Relaxed crystal structures

In8C (R-3m), relaxed in r2SCAN:
{"group": "R-3m", "cell": {"a": 3.469, "c": 64.355}, "sites": [["In", "6c", 0, 0, 0.102], ["In", "6c", 0, 0, 0.3524], ["In", "6c", 0, 0, 0.3972], ["In", "6c", 0, 0, 0.476], ["C", "3a", 0, 0, 0]]}

In8C (Pmma), relaxed in r2SCAN:
{"group": "Pmma", "cell": {"a": 4.86, "b": 4.319, "c": 84.664}, "sites": [["C", "4k", 0.25, 0.3338, 0], ["C", "4g", 0, 0.1662, 0], ["In", "2e", 0.25, 0, 0.0449], ["In", "2f", 0.25, 0.5, 0.0741], ["In", "2e", 0.25, 0, 0.103], ["In", "2f", 0.25, 0.5, 0.1326], ["In", "2e", 0.25, 0, 0.1618], ["In", "2f", 0.25, 0.5, 0.1915], ["In", "2e", 0.25, 0, 0.2208], ["In", "2f", 0.25, 0.5, 0.2501], ["In", "2e", 0.25, 0, 0.2797], ["In", "2f", 0.25, 0.5, 0.309], ["In", "2e", 0.25, 0, 0.3385], ["In", "2f", 0.25, 0.5, 0.3679], ["In", "2e", 0.25, 0, 0.3972], ["In", "2f", 0.25, 0.5, 0.4267], ["In", "2e", 0.25, 0, 0.456], ["In", "2f", 0.25, 0.5, 0.4854], ["In", "2e", 0.25, 0, 0.5149], ["In", "2f", 0.25, 0.5, 0.5443], ["In", "2e", 0.25, 0, 0.5736], ["In", "2f", 0.25, 0.5, 0.603], ["In", "2e", 0.25, 0, 0.6323], ["In", "2f", 0.25, 0.5, 0.6617], ["In", "2e", 0.25, 0, 0.6912], ["In", "2f", 0.25, 0.5, 0.7205], ["In", "2e", 0.25, 0, 0.75], ["In", "2f", 0.25, 0.5, 0.7792], ["In", "2e", 0.25, 0, 0.8086], ["In", "2f", 0.25, 0.5, 0.8382], ["In", "2e", 0.25, 0, 0.8674], ["In", "2f", 0.25, 0.5, 0.897], ["In", "2e", 0.25, 0, 0.9259], ["In", "2f", 0.25, 0.5, 0.955]]}

In8C (Fm-3m), relaxed in r2SCAN:
{"group": "Fm-3m", "cell": {"a": 9.555}, "sites": [["C", "4a", 0, 0, 0], ["In", "24e", 0.2537, 0, 0], ["In", "8c", 0.25, 0.25, 0.25]]}

In8C (P-3m1), relaxed in r2SCAN:
{"group": "P-3m1", "cell": {"a": 3.453, "c": 42.902}, "sites": [["C", "2c", 0, 0, 0.0154], ["In", "2d", "1/3", "2/3", 0.0427], ["In", "2d", "1/3", "2/3", 0.1099], ["In", "2d", "2/3", "1/3", 0.1679], ["In", "2c", 0, 0, 0.2289], ["In", "2d", "1/3", "2/3", 0.2893], ["In", "2d", "2/3", "1/3", 0.3501], ["In", "2c", 0, 0, 0.4099], ["In", "2d", "1/3", "2/3", 0.47]]}

In8C (P42/mcm), relaxed in r2SCAN:
{"group": "P4_2/mcm", "cell": {"a": 13.408, "c": 5.089}, "sites": [["C", "4g", 0, 0, 0.1249], ["In", "4i", 0.2342, 0.2342, 0], ["In", "4i", 0.4135, 0.4135, 0], ["In", "8n", 0.0842, 0.4159, 0], ["In", "8n", 0.926, 0.2371, 0], ["In", "8n", 0.7532, 0.4115, 0]]}

In8C (P-3m1), relaxed in r2SCAN:
{"group": "P-3m1", "cell": {"a": 4.874, "c": 91.553}, "sites": [["C", "2d", "1/3", "2/3", 0], ["C", "6i", 0.1667, 0.8333, 0], ["In", "2c", 0, 0, 0.0392], ["In", "2d", "1/3", "2/3", 0.0493], ["In", "2d", "2/3", "1/3", 0.0644], ["In", "2c", 0, 0, 0.0792], ["In", "2d", "1/3", "2/3", 0.094], ["In", "2d", "2/3", "1/3", 0.1089], ["In", "2c", 0, 0, 0.1242], ["In", "2d", "1/3", "2/3", 0.1386], ["In", "2d", "2/3", "1/3", 0.1529], ["In", "2c", 0, 0, 0.1678], ["In", "2d", "1/3", "2/3", 0.1828], ["In", "2d", "2/3", "1/3", 0.1978], ["In", "2c", 0, 0, 0.2123], ["In", "2d", "1/3", "2/3", 0.2267], ["In", "2d", "2/3", "1/3", 0.2419], ["In", "2c", 0, 0, 0.2562], ["In", "2d", "1/3", "2/3", 0.2715], ["In", "2d", "2/3", "1/3", 0.286], ["In", "2c", 0, 0, 0.3007], ["In", "2d", "1/3", "2/3", 0.3154], ["In", "2d", "2/3", "1/3", 0.3303], ["In", "2c", 0, 0, 0.3451], ["In", "2d", "1/3", "2/3", 0.3598], ["In", "2d", "2/3", "1/3", 0.3744], ["In", "2c", 0, 0, 0.3894], ["In", "2d", "1/3", "2/3", 0.4041], ["In", "2d", "2/3", "1/3", 0.4188], ["In", "2c", 0, 0, 0.4336], ["In", "2d", "1/3", "2/3", 0.4483], ["In", "2d", "2/3", "1/3", 0.4631], ["In", "2c", 0, 0, 0.478], ["In", "2d", "1/3", "2/3", 0.4925]]}

In8C (P-3m1), relaxed in r2SCAN:
{"group": "P-3m1", "cell": {"a": 4.134, "c": 98.713}, "sites": [["C", "6g", 0.3333, 0, 0], ["In", "2d", "2/3", "1/3", 0.0372], ["In", "2c", 0, 0, 0.0571], ["In", "2d", "1/3", "2/3", 0.0759], ["In", "2d", "2/3", "1/3", 0.0958], ["In", "2c", 0, 0, 0.1154], ["In", "2d", "1/3", "2/3", 0.135], ["In", "2d", "2/3", "1/3", 0.1548], ["In", "2c", 0, 0, 0.1744], ["In", "2d", "1/3", "2/3", 0.1941], ["In", "2d", "2/3", "1/3", 0.2139], ["In", "2c", 0, 0, 0.2336], ["In", "2d", "1/3", "2/3", 0.2534], ["In", "2d", "2/3", "1/3", 0.2732], ["In", "2c", 0, 0, 0.2929], ["In", "2d", "1/3", "2/3", 0.3126], ["In", "2d", "2/3", "1/3", 0.3323], ["In", "2c", 0, 0, 0.352], ["In", "2d", "1/3", "2/3", 0.3718], ["In", "2d", "2/3", "1/3", 0.3915], ["In", "2c", 0, 0, 0.4112], ["In", "2d", "1/3", "2/3", 0.431], ["In", "2d", "2/3", "1/3", 0.4507], ["In", "2c", 0, 0, 0.4704], ["In", "2d", "1/3", "2/3", 0.4901]]}

In8C (Pma2), relaxed in r2SCAN:
{"group": "Pma2", "cell": {"a": 4.861, "b": 84.587, "c": 4.322}, "sites": [["C", "2c", 0.25, 0, 0.5014], ["C", "2c", 0.25, 0, 0.8338], ["C", "2a", 0, 0, 0.3338], ["C", "2a", 0, 0, 1.0015], ["In", "2c", 0.25, 0.045, 0.1999], ["In", "2c", 0.25, 0.0742, 0.6994], ["In", "2c", 0.25, 0.1031, 0.1989], ["In", "2c", 0.25, 0.1328, 0.6985], ["In", "2c", 0.25, 0.162, 0.1983], ["In", "2c", 0.25, 0.1916, 0.6981], ["In", "2c", 0.25, 0.2209, 0.1977], ["In", "2c", 0.25, 0.2501, 0.6974], ["In", "2c", 0.25, 0.2796, 0.197], ["In", "2c", 0.25, 0.3089, 0.6967], ["In", "2c", 0.25, 0.3383, 0.1964], ["In", "2c", 0.25, 0.3677, 0.6962], ["In", "2c", 0.25, 0.397, 0.1961], ["In", "2c", 0.25, 0.4265, 0.696], ["In", "2c", 0.25, 0.4559, 0.196], ["In", "2c", 0.25, 0.4852, 0.696], ["In", "2c", 0.25, 0.5147, 0.196], ["In", "2c", 0.25, 0.5441, 0.696], ["In", "2c", 0.25, 0.5735, 0.196], ["In", "2c", 0.25, 0.6029, 0.6962], ["In", "2c", 0.25, 0.6323, 0.1963], ["In", "2c", 0.25, 0.6617, 0.6965], ["In", "2c", 0.25, 0.6911, 0.1968], ["In", "2c", 0.25, 0.7205, 0.6971], ["In", "2c", 0.25, 0.75, 0.1975], ["In", "2c", 0.25, 0.7793, 0.6978], ["In", "2c", 0.25, 0.8087, 0.1982], ["In", "2c", 0.25, 0.8383, 0.6984], ["In", "2c", 0.25, 0.8674, 0.1986], ["In", "2c", 0.25, 0.8971, 0.699], ["In", "2c", 0.25, 0.9259, 0.1995], ["In", "2c", 0.25, 0.955, 0.6999]]}

In8C (P21/c), relaxed in r2SCAN:
{"group": "P2_1/c", "cell": {"a": 85.811, "b": 4.291, "c": 4.853, "beta": 90.12}, "sites": [["In", "4e", 0.0147, 0, 0.2803], ["In", "4e", 0.044, 0, 0.7202], ["In", "4e", 0.0735, 0, 0.2889], ["In", "4e", 0.103, 0, 0.7206], ["In", "4e", 0.1322, 0, 0.2754], ["In", "4e", 0.1615, 0, 0.7276], ["In", "4e", 0.1909, 0, 0.2836], ["In", "4e", 0.2203, 0, 0.727], ["In", "4e", 0.2501, 0, 0.3136], ["In", "4e", 0.2793, 0, 0.7604], ["In", "4e", 0.3085, 0, 0.2119], ["In", "4e", 0.3385, 0, 0.8064], ["In", "4e", 0.3681, 0, 0.2282], ["In", "4e", 0.3976, 0.5, 0.308], ["In", "4e", 0.4267, 0, 0.4115], ["In", "4e", 0.4556, 0.5001, 0.4347], ["C", "4e", 0.5, 0.0838, 0.125], ["C", "4e", 0.5, 0.0837, 0.625]]}
